Relaxed crystal structures

NbO2F (Cc), relaxed in r2SCAN:
{"group": "Cc", "cell": {"a": 9.389, "b": 5.545, "c": 5.595, "beta": 125.55}, "sites": [["Nb", "4a", 0, 0.2183, 0], ["O", "4a", 0.0391, 0.0274, 0.7668], ["O", "4a", 0.2614, 0.3016, 0.2713], ["F", "4a", 0.4859, 0.0246, 0.7671]]}

Sb3O4F (P2/c), relaxed in r2SCAN:
{"group": "P2/c", "cell": {"a": 9.475, "b": 5.047, "c": 5.517, "beta": 89.67}, "sites": [["Sb", "2e", 0, 0.1892, 0.25], ["Sb", "4g", 0.3145, 0.2779, 0.6532], ["O", "4g", 0.1177, 0.095, 0.5862], ["O", "4g", 0.2397, 0.4344, 0.9533], ["F", "2f", 0.5, 0.4359, 0.25]]}

Sb3O4F (Pc), no spin, relaxed in r2SCAN:
{"group": "Pc", "cell": {"a": 9.584, "b": 5.046, "c": 5.553, "beta": 90.06}, "sites": [["Sb", "2a", 0, 0.1885, 0.25], ["Sb", "2a", 0.3144, 0.2873, 0.6346], ["Sb", "2a", 0.6894, 0.271, 0.8247], ["O", "2a", 0.1112, 0.085, 0.5669], ["O", "2a", 0.8772, 0.101, 0.8892], ["O", "2a", 0.228, 0.457, 0.9145], ["O", "2a", 0.7523, 0.4286, 0.5199], ["F", "2a", 0.4761, 0.4262, 0.2]]}

SbO2F (Cc), relaxed in r2SCAN:
{"group": "Cc", "cell": {"a": 8.618, "b": 5.17, "c": 5.468, "beta": 124.58}, "sites": [["Sb", "4a", 0, 0.2185, 0], ["O", "4a", 0.0665, 0.0781, 0.7489], ["O", "4a", 0.2403, 0.3804, 0.2622], ["F", "4a", 0.4315, 0.0559, 0.7495]]}
